Relaxed point defects in PtZn6O8 (C2/m)

Each is one defect in a periodic cell, named by the atoms that it adds and removes. Nearby atoms may have rearranged, and its site needn't be the most stable one. Unless it was free, the lattice is the bulk crystal's, which may come from another functional.

Zn in place of one O atom (O47Pt6Zn37, charge +4), loosely relaxed in r2SCAN:
90
Lattice="0 9.5919 0 1.3489 0 -9.5792 -11.7209 4.7959 0.1385" pbc="T T T"
Pt -10.364 4.812 -9.434
Pt -10.361 11.204 -9.433
Zn -7.018 7.957 -9.315
Zn -7.2 11.088 -9.34
O -2.124 1.637 -8.54
O 0.794 1.614 -8.489
O -2.109 4.829 -8.531
O 0.788 4.804 -8.498
O -2.117 8.021 -8.528
O 0.805 8.01 -8.463
O -8.716 7.998 -8.275
O -8.682 4.802 -8.222
O -8.732 11.197 -8.203
O -5.568 11.41 -8.081
O -5.699 7.985 -7.875
Zn -3.735 8.02 -7.568
Zn -3.534 11.173 -7.284
Zn -3.414 4.842 -7.203
Zn -0.635 1.594 -7.137
Zn -0.607 4.816 -7.134
Zn -9.043 6.431 -7.098
Zn -0.681 8.003 -7.136
Zn -9.051 9.563 -7.095
Zn -9.063 12.798 -7.067
Zn -5.896 9.594 -6.745
Zn -5.86 3 -6.444
Zn -5.871 6.677 -6.406
O -3.996 3.253 -6.302
O -4.005 6.404 -6.316
O -3.997 9.597 -6.316
O -1.022 3.207 -5.985
O -1.029 6.396 -5.957
O -1.008 9.606 -5.958
O -10.496 6.388 -5.758
O -10.501 9.602 -5.759
O -7.526 9.613 -5.783
O -7.57 6.44 -5.726
O -10.509 12.791 -5.74
O -7.539 12.807 -5.716
Zn -2.611 3.22 -4.791
Pt 0.65 3.201 -4.804
Zn -2.671 6.424 -4.799
Pt 0.636 6.391 -4.786
Zn -2.679 9.596 -4.845
Pt 0.646 9.595 -4.784
Zn -7.768 4.863 -4.6
Zn -7.779 11.139 -4.597
Zn -7.723 8.057 -4.533
O -2.87 1.622 -3.707
O 0.096 1.608 -3.69
O -2.88 4.801 -3.681
O 0.085 4.789 -3.694
O -2.867 8.019 -3.706
O 0.074 7.993 -3.673
O -9.394 4.785 -3.455
O -9.411 8.007 -3.497
O -9.405 11.18 -3.47
O -6.381 4.885 -3.217
O -6.414 11.168 -3.19
O -6.415 8.013 -3.12
Zn -4.473 11.196 -2.682
Zn -4.473 4.817 -2.624
Zn -4.465 8.021 -2.647
Zn -1.357 1.594 -2.358
Zn -6.87 3.254 -2.429
Zn -9.806 12.764 -2.378
Zn -1.352 4.838 -2.35
Zn -9.721 6.43 -2.338
Zn -1.396 8.011 -2.348
Zn -9.708 9.57 -2.299
Zn -6.628 6.431 -1.956
Zn -6.645 9.586 -1.959
O -4.684 6.403 -1.504
O -4.701 9.646 -1.49
O -4.817 3.157 -1.323
O -1.639 3.213 -1.224
O -1.633 6.427 -1.179
O -1.628 9.601 -1.175
O -11.139 6.401 -0.969
O -11.153 9.614 -0.972
O -8.237 6.371 -0.917
O -8.237 9.565 -0.901
O -11.056 12.806 -0.914
O -7.993 12.748 -0.816
Zn -3.197 3.243 -0.072
Zn -3.335 6.443 -0.119
Zn -3.329 9.607 -0.116
Zn -6.052 2.592 -0.016
Zn -8.742 4.761 -0.046
Pt -11.708 8.007 0.118

Zn in place of one O atom (O47Pt6Zn37, charge -2), loosely relaxed in r2SCAN:
90
Lattice="0 9.5919 0 1.3489 0 -9.5792 -11.7209 4.7959 0.1385" pbc="T T T"
Pt -10.223 4.78 -9.418
Zn -5.082 4.789 -9.442
Pt -10.373 7.969 -9.416
Pt -10.371 11.197 -9.421
Zn -7.084 7.953 -9.304
Zn -7.083 11.217 -9.305
Zn -7.747 4.792 -9.141
O -2.17 1.613 -8.531
O 0.808 1.573 -8.455
O -1.995 4.801 -8.516
O -2.172 7.99 -8.532
O 0.799 7.989 -8.46
O 0.868 4.792 -8.424
O -8.741 7.903 -8.183
O -8.741 11.271 -8.186
O -5.753 7.996 -7.887
O -5.751 11.195 -7.888
O -6.218 4.799 -7.835
Zn -3.797 7.993 -7.523
Zn -3.795 11.202 -7.522
Zn -3.603 4.802 -7.443
Zn -0.679 1.585 -7.163
Zn -0.684 8 -7.162
Zn -0.591 4.797 -7.106
Zn -9.074 6.129 -7.098
Zn -9.025 9.588 -7.071
Zn -9.075 13.041 -7.101
Zn -5.995 3.185 -6.712
Zn -5.997 6.414 -6.709
Zn -5.972 9.596 -6.73
O -4.02 3.237 -6.367
O -4.02 6.365 -6.365
O -4.004 9.597 -6.361
O -1.006 3.181 -5.98
O -1.01 6.407 -5.975
O -1.026 9.589 -5.983
O -10.517 6.364 -5.75
O -10.517 12.811 -5.753
O -7.593 6.43 -5.657
O -10.502 9.584 -5.721
O -7.569 9.59 -5.669
O -7.594 12.75 -5.661
Zn -2.7 3.199 -4.909
Zn -2.704 6.41 -4.906
Zn -2.711 9.599 -4.913
Pt 0.633 3.172 -4.764
Pt 0.636 6.405 -4.769
Pt 0.621 9.586 -4.783
Zn -7.745 4.793 -4.577
Zn -7.745 7.994 -4.511
Zn -7.745 11.186 -4.513
O -2.896 1.608 -3.788
O -2.83 4.802 -3.773
O -2.898 7.998 -3.784
O 0.039 1.568 -3.673
O 0.043 8.006 -3.676
O 0.079 4.791 -3.646
O -9.432 4.79 -3.46
O -9.435 7.979 -3.428
O -9.435 11.19 -3.431
O -6.422 4.798 -3.151
O -6.49 7.982 -3.025
O -6.487 11.206 -3.03
Zn -4.458 4.804 -2.748
Zn -4.488 8.043 -2.707
Zn -4.484 11.145 -2.709
Zn -1.427 1.564 -2.343
Zn -1.378 4.79 -2.344
Zn -9.7 6.376 -2.281
Zn -1.424 8.013 -2.345
Zn -9.754 9.585 -2.28
Zn -9.697 12.792 -2.283
Zn -6.635 3.238 -1.919
Zn -6.638 6.353 -1.916
Zn -6.704 9.596 -1.875
O -4.6 3.181 -1.618
O -4.605 6.419 -1.612
O -4.77 9.595 -1.507
O -1.877 9.584 -1.315
O -1.655 3.192 -1.181
O -1.654 6.385 -1.182
O -11.182 6.396 -1.003
O -11.189 12.767 -1.014
O -11.171 9.584 -0.943
O -8.292 6.306 -0.816
O -8.312 9.586 -0.844
O -8.292 12.868 -0.817
Zn -3.362 3.213 -0.124
Zn -3.363 6.392 -0.123
Zn -3.387 9.599 -0.123

Zn in place of one O atom (O47Pt6Zn37, charge +3, atomic moments summing to 0.6 μB), loosely relaxed in r2SCAN:
90
Lattice="0 9.5919 0 1.3489 0 -9.5792 -11.7209 4.7959 0.1385" pbc="T T T"
Zn -4.821 3.182 -9.368
Pt -10.359 4.804 -9.43
Pt -10.359 11.201 -9.435
Zn -7.021 7.978 -9.319
Zn -7.132 11.096 -9.341
O -2.096 1.613 -8.532
O 0.806 1.605 -8.477
O -2.119 4.817 -8.524
O 0.781 4.803 -8.487
O -2.114 8.006 -8.533
O 0.809 8.004 -8.461
O -8.718 7.999 -8.271
O -8.684 4.799 -8.212
O -8.715 11.189 -8.226
O -5.59 11.392 -8.057
O -5.705 7.989 -7.885
Zn -3.734 8.001 -7.561
Zn -3.691 4.774 -7.447
Zn -3.582 11.171 -7.36
Zn -0.642 1.595 -7.129
Zn -0.663 4.811 -7.134
Zn -9.038 6.43 -7.089
Zn -0.684 8.004 -7.135
Zn -9.05 9.572 -7.092
Zn -9.048 12.779 -7.071
Zn -5.895 9.632 -6.793
Zn -5.858 3.033 -6.47
Zn -5.869 6.632 -6.464
O -3.997 6.354 -6.371
O -3.978 3.217 -6.281
O -3.984 9.587 -6.34
O -1.009 3.205 -5.969
O -1.009 6.399 -5.957
O -1 9.603 -5.95
O -10.493 6.392 -5.752
O -10.501 9.601 -5.755
O -7.517 9.606 -5.787
O -7.557 6.431 -5.725
O -10.502 12.795 -5.743
O -7.54 12.804 -5.71
Zn -2.687 6.381 -4.857
Zn -2.693 9.607 -4.854
Zn -2.634 3.214 -4.81
Pt 0.655 3.2 -4.792
Pt 0.648 6.398 -4.783
Pt 0.653 9.597 -4.776
Zn -7.748 4.851 -4.588
Zn -7.756 11.135 -4.597
Zn -7.703 8.056 -4.537
O -2.876 1.619 -3.689
O 0.103 1.608 -3.678
O -2.879 4.793 -3.679
O 0.096 4.796 -3.686
O -2.847 7.991 -3.749
O 0.092 7.996 -3.667
O -9.387 4.793 -3.453
O -9.396 8.008 -3.491
O -9.392 11.187 -3.468
O -6.384 4.852 -3.191
O -6.399 11.137 -3.193
O -6.402 7.995 -3.122
Zn -4.44 7.997 -2.686
Zn -4.462 4.78 -2.597
Zn -4.471 11.202 -2.627
Zn -1.36 1.593 -2.354
Zn -6.831 3.2 -2.384
Zn -1.358 4.828 -2.351
Zn -1.395 8 -2.36
Zn -9.77 12.774 -2.356
Zn -9.708 6.428 -2.326
Zn -9.703 9.579 -2.298
Zn -6.614 6.416 -1.954
Zn -6.616 9.571 -1.947
O -4.67 6.398 -1.518
O -4.666 9.597 -1.518
O -4.866 3.179 -1.298
O -1.651 3.207 -1.211
O -1.635 6.419 -1.18
O -1.621 9.591 -1.178
O -11.136 6.399 -0.963
O -11.157 9.605 -0.967
O -8.227 6.389 -0.914
O -8.23 9.569 -0.914
O -11.076 12.799 -0.929
O -8.048 12.776 -0.835
Zn -3.238 3.22 -0.073
Zn -3.337 6.417 -0.114
Zn -3.33 9.597 -0.113
Zn -8.651 4.808 0.053
Pt -11.717 8.001 0.129

Zn in place of one O atom (O47Pt6Zn37, charge +1, atomic moments summing to 0.9 μB), loosely relaxed in r2SCAN:
90
Lattice="0 9.5919 0 1.3489 0 -9.5792 -11.7209 4.7959 0.1385" pbc="T T T"
Pt 1.327 9.589 -9.552
Pt 1.339 3.19 -9.51
Zn -6.868 7.874 -9.421
Pt -10.379 11.19 -9.374
Zn -6.864 11.294 -9.419
Zn -7.059 4.791 -9.344
O -2.247 4.803 -8.619
O -2.182 1.604 -8.51
O -2.182 8.007 -8.516
O 0.778 1.584 -8.436
O 0.779 8 -8.436
O -8.73 4.788 -8.251
O 0.826 4.794 -8.261
O -8.665 7.909 -8.286
O -8.663 11.257 -8.285
O -5.786 4.801 -7.887
O -5.834 8.086 -7.782
O -5.83 11.109 -7.778
Zn -7.932 9.581 -7.731
Zn -3.832 4.806 -7.538
Zn -3.793 8.013 -7.483
Zn -3.792 11.192 -7.477
Zn -0.941 4.799 -7.2
Zn -0.707 1.596 -7.122
Zn -0.709 8.005 -7.126
Zn -9.044 6.349 -7.042
Zn -9.044 12.815 -7.043
Zn -5.963 3.212 -6.698
Zn -5.961 6.391 -6.699
O -3.996 3.208 -6.355
O -3.995 6.403 -6.358
Zn -5.82 9.595 -6.388
Zn -9.978 9.591 -6.291
O -3.934 9.599 -6.271
O -0.988 3.235 -6.012
O -0.991 6.364 -6.014
O -1.002 9.595 -5.953
O -10.518 6.377 -5.748
O -7.582 6.391 -5.687
O -7.701 9.587 -5.734
O -10.521 12.801 -5.75
O -7.584 12.782 -5.686
Zn -2.685 3.208 -4.908
Zn -2.685 6.401 -4.908
Zn -2.629 9.596 -4.821
Pt 0.651 9.587 -4.764
Pt -11.024 8.041 -4.692
Pt -11.028 11.136 -4.694
Zn -7.734 4.791 -4.538
Zn -7.756 7.945 -4.516
Zn -7.757 11.226 -4.516
O -2.828 1.627 -3.734
O -2.794 4.803 -3.748
O 0.135 4.793 -3.683
O -2.831 7.976 -3.731
O 0.093 1.51 -3.596
O 0.089 8.072 -3.598
O -9.407 4.786 -3.457
O -9.41 8.002 -3.434
O -9.412 11.169 -3.437
O -6.372 4.797 -3.175
O -6.416 8.019 -3.136
O -6.413 11.169 -3.14
Zn -4.414 4.797 -2.721
Zn -4.451 8.008 -2.713
Zn -4.448 11.185 -2.715
Zn -1.386 1.602 -2.327
Zn -1.353 4.794 -2.345
Zn -9.765 6.385 -2.31
Zn -1.387 7.994 -2.325
Zn -9.765 12.779 -2.309
Zn -9.719 9.588 -2.249
Zn -6.618 3.216 -2.026
Zn -6.614 6.376 -2.024
Zn -6.63 9.596 -1.958
O -4.672 3.195 -1.579
O -4.669 6.401 -1.58
O -4.673 9.597 -1.544
O -1.659 3.209 -1.126
O -1.657 6.382 -1.127
O -1.684 9.594 -1.148
O -8.226 6.343 -0.976
O -8.226 12.828 -0.973
O -11.184 6.428 -0.917
O -11.172 9.588 -0.891
O -8.222 9.586 -0.858
O -11.184 12.751 -0.917
Zn -3.403 3.166 -0.133
Zn -3.402 6.441 -0.133
Zn -3.387 9.606 -0.098

Zn in place of one Pt atom (O48Pt5Zn37, charge -2), loosely relaxed in r2SCAN:
90
Lattice="0 9.5919 0 1.3489 0 -9.5792 -11.7209 4.7959 0.1385" pbc="T T T"
Zn -7.039 4.79 -9.32
Zn -7.017 7.983 -9.33
Zn -7.02 11.191 -9.333
O -2.181 1.605 -8.535
O -2.145 4.799 -8.534
O -2.182 7.993 -8.537
O 0.786 1.658 -8.44
O 0.792 4.791 -8.445
O 0.787 7.93 -8.442
O -8.703 8.008 -8.267
O -8.704 11.176 -8.267
O -8.621 4.796 -8.211
O -5.672 4.787 -7.917
O -5.725 7.987 -7.881
O -5.725 11.185 -7.885
Zn -3.741 4.788 -7.479
Zn -3.764 7.992 -7.47
Zn -3.763 11.189 -7.469
Zn -0.665 1.622 -7.183
Zn -9.069 6.359 -7.157
Zn -0.666 7.974 -7.186
Zn -9.07 12.826 -7.159
Zn -0.674 4.796 -7.149
Zn -9.021 9.593 -7.095
Zn -5.962 3.211 -6.752
Zn -5.962 6.362 -6.752
Zn -5.941 9.588 -6.729
O -3.985 3.195 -6.315
O -3.983 6.387 -6.322
O -3.974 9.59 -6.306
O -0.987 3.201 -5.971
O -0.989 6.393 -5.974
O -0.966 9.593 -6.011
O -10.452 6.39 -5.73
O -7.566 6.393 -5.708
O -10.465 9.595 -5.743
O -7.555 9.587 -5.701
O -10.451 12.789 -5.731
O -7.567 12.782 -5.708
Zn -2.677 3.191 -4.882
Zn -2.681 6.407 -4.885
Zn -2.638 9.595 -4.88
Pt 0.671 6.401 -4.789
Pt 0.673 9.586 -4.791
Pt -11.041 7.99 -4.657
Zn -7.735 4.792 -4.562
Zn -7.691 7.979 -4.559
Zn -7.695 11.195 -4.561
O -2.804 1.605 -3.733
O 0.08 1.597 -3.715
O -2.816 4.799 -3.741
O 0.094 4.793 -3.7
O -2.806 7.993 -3.735
O 0.077 7.994 -3.711
O -9.383 7.991 -3.47
O -9.386 11.183 -3.472
O -9.408 4.792 -3.431
O -6.398 4.796 -3.137
O -6.389 7.999 -3.122
O -6.387 11.191 -3.127
Zn -4.431 4.799 -2.713
Zn -4.41 8.024 -2.69
Zn -4.41 11.176 -2.69
Zn -1.3 1.561 -2.283
Zn -1.35 4.794 -2.347
Zn -9.705 6.412 -2.256
Zn -1.304 8.028 -2.283
Zn -9.697 9.588 -2.295
Zn -9.709 12.762 -2.259
Zn -6.61 3.197 -1.975
Zn -6.609 6.395 -1.973
Zn -6.631 9.598 -1.964
O -4.648 3.202 -1.557
O -4.647 6.399 -1.561
O -4.701 9.599 -1.525
O -1.666 3.212 -1.174
O -1.667 6.379 -1.172
O -1.753 9.591 -1.231
O -11.159 6.455 -1.001
O -11.163 9.592 -1.001
O -11.161 12.727 -1.002
O -8.19 6.393 -0.905
O -8.227 9.587 -0.909
O -8.192 12.782 -0.907
Zn -3.353 3.196 -0.11
Zn -3.356 6.404 -0.112
Zn -3.333 9.597 -0.121
Zn 0 0 -0.001
Pt -11.713 7.991 0.134
Pt -11.714 11.186 0.137

Zn in place of one Pt atom (O48Pt5Zn37, charge -1, atomic moments summing to 0.9 μB), loosely relaxed in r2SCAN:
90
Lattice="0 9.5919 0 1.3489 0 -9.5792 -11.7209 4.7959 0.1385" pbc="T T T"
Pt 1.343 6.4 -9.574
Zn -7.031 4.789 -9.319
Zn -7.009 7.982 -9.33
Zn -7.009 11.184 -9.332
O -2.175 1.604 -8.543
O -2.148 4.802 -8.53
O -2.175 7.998 -8.541
O 0.788 1.675 -8.444
O 0.798 4.793 -8.449
O 0.792 7.918 -8.429
O -8.688 4.795 -8.269
O -8.708 7.999 -8.275
O -8.705 11.174 -8.27
O -5.702 4.796 -7.895
O -5.726 7.992 -7.88
O -5.726 11.186 -7.88
Zn -3.751 4.794 -7.478
Zn -3.764 7.995 -7.479
Zn -3.762 11.189 -7.478
Zn -0.679 1.626 -7.185
Zn -0.682 4.799 -7.152
Zn -0.683 7.979 -7.183
Zn -9.056 12.813 -7.153
Zn -9.067 6.363 -7.15
Zn -9.008 9.587 -7.094
Zn -5.957 3.204 -6.739
Zn -5.956 6.384 -6.734
Zn -5.934 9.589 -6.723
O -3.981 3.196 -6.321
O -3.98 6.393 -6.323
O -3.966 9.591 -6.311
O -0.982 3.203 -5.975
O -0.98 6.397 -5.975
O -0.959 9.594 -6.014
O -10.458 6.391 -5.731
O -7.583 6.389 -5.718
O -10.462 9.59 -5.74
O -7.556 9.586 -5.7
O -10.44 12.789 -5.72
O -7.579 12.787 -5.716
Zn -2.679 3.191 -4.884
Zn -2.68 6.408 -4.886
Zn -2.64 9.594 -4.886
Pt 0.673 3.195 -4.791
Pt 0.675 6.396 -4.79
Pt 0.673 9.586 -4.789
Zn -7.732 4.792 -4.557
Zn -7.691 7.977 -4.557
Zn -7.692 11.195 -4.559
O -2.793 1.599 -3.728
O 0.07 1.594 -3.724
O -2.815 4.8 -3.742
O 0.09 4.797 -3.701
O -2.789 7.997 -3.725
O 0.085 7.992 -3.709
O -9.391 7.989 -3.467
O -9.389 11.182 -3.469
O -9.413 4.793 -3.43
O -6.406 4.795 -3.132
O -6.392 7.993 -3.12
O -6.391 11.191 -3.122
Zn -4.437 4.798 -2.72
Zn -4.415 8.002 -2.707
Zn -4.415 11.183 -2.704
Zn -1.315 1.572 -2.292
Zn -1.363 4.798 -2.347
Zn -9.688 6.407 -2.259
Zn -1.306 8.021 -2.291
Zn -9.69 9.587 -2.29
Zn -9.693 12.759 -2.259
Zn -6.609 3.198 -1.965
Zn -6.608 6.391 -1.964
Zn -6.621 9.593 -1.964
O -4.646 3.201 -1.563
O -4.646 6.394 -1.562
O -4.669 9.591 -1.548
O -1.669 3.21 -1.175
O -1.666 6.385 -1.169
O -1.683 9.592 -1.174
O -11.162 6.47 -1.012
O -11.169 9.597 -0.99
O -11.158 12.71 -1
O -8.197 6.388 -0.902
O -8.223 9.583 -0.912
O -8.197 12.783 -0.9
Zn -3.362 3.203 -0.111
Zn -3.363 6.404 -0.111
Zn -3.339 9.598 -0.124
Pt -0.009 3.197 -0.007
Zn 0 9.59 -0.002

Pt in place of one O atom (O47Pt7Zn36, charge +2), loosely relaxed in r2SCAN:
90
Lattice="0 9.5919 0 1.3489 0 -9.5792 -11.7209 4.7959 0.1385" pbc="T T T"
Zn -7.177 11.161 -9.384
Pt -4.654 2.919 -9.297
Zn -7.008 7.964 -9.323
O -1.949 1.575 -8.509
O 0.903 1.599 -8.462
O -2.054 4.837 -8.516
O 0.816 4.771 -8.471
O -2.129 8.006 -8.541
O 0.787 8.003 -8.472
O -8.639 4.768 -8.254
O -8.685 8.001 -8.259
O -8.768 11.189 -8.239
O -5.712 8.04 -7.866
O -5.855 11.501 -7.9
Zn -3.719 4.653 -7.584
Zn -3.747 8.015 -7.574
Zn -3.5 11.252 -7.387
Zn -0.552 1.585 -7.12
Zn -0.644 4.794 -7.131
Zn -8.993 6.395 -7.107
Zn -0.692 7.997 -7.147
Zn -9.024 9.582 -7.088
Zn -9.022 12.779 -7.079
Zn -5.897 9.705 -6.799
O -4.02 6.277 -6.487
Zn -5.87 6.666 -6.463
O -3.967 9.65 -6.398
Zn -5.841 3.06 -6.282
O -3.975 3.223 -6.207
O -0.981 3.188 -5.963
O -1.027 6.392 -5.984
O -1.001 9.593 -5.969
O -10.484 9.579 -5.752
O -7.506 9.637 -5.753
O -10.499 12.778 -5.763
O -10.455 6.381 -5.743
O -7.541 6.438 -5.702
O -7.57 12.837 -5.655
Zn -2.729 6.368 -4.933
Zn -2.695 9.623 -4.885
Zn -2.595 3.227 -4.796
Pt 0.674 3.185 -4.783
Pt 0.631 6.376 -4.807
Pt 0.649 9.585 -4.796
Zn -7.751 4.867 -4.528
Zn -7.706 8.078 -4.524
Zn -7.749 11.165 -4.538
O -2.874 7.987 -3.803
O -2.865 1.619 -3.697
O 0.09 1.589 -3.696
O -2.877 4.822 -3.7
O 0.076 4.779 -3.703
O 0.052 7.981 -3.712
O -9.418 4.799 -3.473
O -9.391 7.988 -3.459
O -9.427 11.15 -3.506
O -6.411 4.839 -3.121
O -6.415 8.046 -3.095
O -6.399 11.228 -3.131
Zn -4.445 8.046 -2.7
Zn -4.472 4.834 -2.636
Zn -4.463 11.269 -2.632
Zn -1.353 1.585 -2.356
Zn -1.367 4.807 -2.355
Zn -1.427 7.985 -2.376
Zn -9.884 12.758 -2.401
Zn -9.673 6.39 -2.299
Zn -9.693 9.584 -2.292
Zn -6.874 3.24 -2.15
Zn -6.611 6.45 -1.937
Zn -6.597 9.641 -1.906
O -4.668 6.453 -1.536
O -4.639 9.644 -1.53
O -4.698 3.278 -1.351
O -1.613 3.19 -1.207
O -1.68 6.391 -1.197
O -1.627 9.593 -1.184
O -8.47 12.701 -1.06
O -11.123 6.387 -0.982
O -11.168 9.607 -0.983
O -11.249 12.773 -0.988
O -8.195 6.341 -0.857
O -8.227 9.567 -0.895
Zn -3.361 6.408 -0.112
Zn -3.318 9.597 -0.113
Zn -3.188 3.215 -0.024
Pt -0.036 6.392 -0.004
Zn -8.496 4.664 0.061
Pt -11.697 4.789 0.128
Pt -11.68 7.992 0.124

Pt in place of one O atom (O47Pt7Zn36, charge +4), loosely relaxed in r2SCAN:
90
Lattice="0 9.5919 0 1.3489 0 -9.5792 -11.7209 4.7959 0.1385" pbc="T T T"
Pt -4.428 5.714 -9.453
Pt -10.329 4.789 -9.42
Pt -10.365 7.985 -9.432
Zn -7.072 11.138 -9.288
Zn -7.02 8.002 -9.199
O -2.544 4.944 -8.806
O -2.124 1.689 -8.559
O 0.601 4.784 -8.582
O 0.821 1.585 -8.46
O 0.76 7.998 -8.497
O -2.118 8.066 -8.534
O -8.679 4.781 -8.181
O -8.743 8.01 -8.207
O -8.774 11.16 -8.227
O -5.743 11.201 -7.867
O -5.771 7.907 -7.724
Zn -3.789 7.934 -7.619
Zn -3.763 11.134 -7.61
Zn -0.687 1.597 -7.166
Zn -3.478 4.744 -7.141
Zn -0.542 4.82 -7.065
Zn -0.683 8.051 -7.139
Zn -9.049 12.745 -7.067
Zn -9.043 6.414 -7.044
Zn -8.974 9.592 -7.046
Zn -5.902 9.585 -6.666
Zn -5.896 2.895 -6.413
O -3.948 9.553 -6.429
O -4.012 3.149 -6.322
O -4.004 6.35 -6.264
Zn -5.882 6.6 -6.28
O -1.026 3.228 -6.009
O -1.012 6.411 -6.008
O -1.008 9.615 -5.961
O -10.473 9.595 -5.758
O -10.529 6.403 -5.741
O -7.535 9.599 -5.67
O -7.578 12.742 -5.689
O -10.506 12.82 -5.746
O -7.598 6.363 -5.625
Zn -2.735 9.542 -4.935
Zn -2.657 3.134 -4.844
Pt 0.627 3.214 -4.797
Zn -2.623 6.409 -4.824
Pt 0.655 6.408 -4.794
Pt 0.623 9.603 -4.784
Zn -7.795 4.715 -4.548
Zn -7.782 8.041 -4.533
Zn -7.737 11.145 -4.468
O -2.893 1.535 -3.78
O -2.832 4.774 -3.76
O 0.004 1.624 -3.68
O 0.083 4.816 -3.706
O -2.891 7.973 -3.701
O 0.08 7.993 -3.694
O -9.439 11.17 -3.458
O -9.431 4.796 -3.418
O -9.443 8.004 -3.446
O -6.426 4.714 -3.161
O -6.437 7.996 -3.107
O -6.463 11.147 -3.041
Zn -4.465 4.704 -2.789
Zn -4.504 11.106 -2.753
Zn -4.496 7.989 -2.679
Zn -1.496 1.594 -2.378
Zn -1.355 4.771 -2.368
Zn -9.947 6.408 -2.449
Zn -1.362 8.054 -2.381
Zn -6.863 6.345 -2.304
Zn -9.704 12.744 -2.306
Zn -9.7 9.602 -2.245
Zn -6.586 3.162 -1.867
Zn -6.637 9.578 -1.852
O -4.63 3.138 -1.629
O -4.663 6.26 -1.468
O -4.667 9.539 -1.513
O -1.607 6.421 -1.276
O -1.63 3.171 -1.204
O -1.591 9.622 -1.177
O -11.18 9.585 -0.965
O -8.238 12.741 -0.887
O -11.102 12.782 -0.937
O -10.889 6.399 -0.813
O -8.257 9.517 -0.84
O -7.654 6.295 -0.498
Zn -3.362 3.229 -0.189
Zn -3.12 6.583 -0.125
Zn -3.323 9.672 -0.122
Pt -0.014 6.395 -0.02
Zn -8.668 4.73 0.067

Pt in place of one O atom (O47Pt7Zn36, charge +1, atomic moments summing to 0.7 μB), loosely relaxed in r2SCAN:
90
Lattice="0 9.5919 0 1.3489 0 -9.5792 -11.7209 4.7959 0.1385" pbc="T T T"
Pt 1.306 6.392 -9.57
Zn -7.184 11.179 -9.405
Pt -4.633 2.867 -9.332
Zn -6.906 4.68 -9.286
Zn -7.008 7.969 -9.324
O -1.97 1.569 -8.486
O 0.892 1.601 -8.456
O -2.084 4.835 -8.504
O 0.801 4.772 -8.463
O -2.138 8.01 -8.532
O 0.778 8.008 -8.465
O -8.653 4.775 -8.266
O -8.691 8.007 -8.252
O -8.772 11.193 -8.237
O -5.715 8.002 -7.874
O -5.834 11.376 -7.93
Zn -3.796 4.687 -7.617
Zn -3.752 7.996 -7.53
Zn -3.537 11.238 -7.36
Zn -0.563 1.589 -7.107
Zn -0.669 4.799 -7.124
Zn -8.982 6.389 -7.104
Zn -0.702 8 -7.137
Zn -9.016 9.588 -7.08
Zn -9.022 12.796 -7.083
Zn -5.901 9.659 -6.785
Zn -5.907 3.32 -6.672
Zn -5.91 6.402 -6.72
O -3.986 6.298 -6.461
O -3.965 9.624 -6.372
O -3.999 3.219 -6.248
O -0.982 3.195 -5.951
O -1.015 6.395 -5.965
O -0.999 9.594 -5.953
O -10.497 12.787 -5.759
O -10.462 6.389 -5.744
O -7.525 6.43 -5.718
O -10.483 9.586 -5.748
O -7.512 9.625 -5.739
O -7.543 12.846 -5.702
Zn -2.739 6.371 -4.925
Zn -2.697 9.62 -4.868
Zn -2.649 3.233 -4.839
Pt 0.65 6.389 -4.799
Pt 0.66 9.593 -4.786
Zn -7.721 4.857 -4.55
Pt -11.041 7.987 -4.637
Zn -7.698 11.204 -4.58
Zn -7.68 8.041 -4.543
O -2.864 7.987 -3.778
O -2.866 1.629 -3.699
O 0.102 1.595 -3.683
O -2.874 4.815 -3.696
O 0.099 4.79 -3.684
O 0.069 7.99 -3.698
O -9.401 4.808 -3.475
O -9.381 7.979 -3.452
O -9.398 11.175 -3.503
O -6.419 4.836 -3.101
O -6.425 8.037 -3.076
O -6.416 11.236 -3.11
Zn -4.457 8.035 -2.704
Zn -4.48 4.826 -2.642
Zn -4.475 11.27 -2.645
Zn -1.356 1.592 -2.355
Zn -1.369 4.805 -2.354
Zn -1.421 7.992 -2.36
Zn -9.86 12.782 -2.369
Zn -9.633 6.379 -2.259
Zn -9.692 9.592 -2.302
Zn -6.916 3.244 -2.13
Zn -6.617 6.443 -1.909
Zn -6.608 9.641 -1.903
O -4.665 6.443 -1.532
O -4.644 9.639 -1.538
O -4.667 3.267 -1.368
O -1.618 3.193 -1.195
O -1.688 6.389 -1.189
O -1.642 9.605 -1.181
O -11.126 6.392 -0.978
O -11.173 9.612 -0.974
O -11.263 12.771 -0.986
O -8.485 12.784 -0.993
O -8.244 9.57 -0.9
O -8.187 6.324 -0.821
Zn -3.37 6.41 -0.098
Zn -3.336 9.6 -0.108
Zn -3.197 3.211 -0.005
Pt -11.7 4.793 0.132
Pt -11.68 7.994 0.133
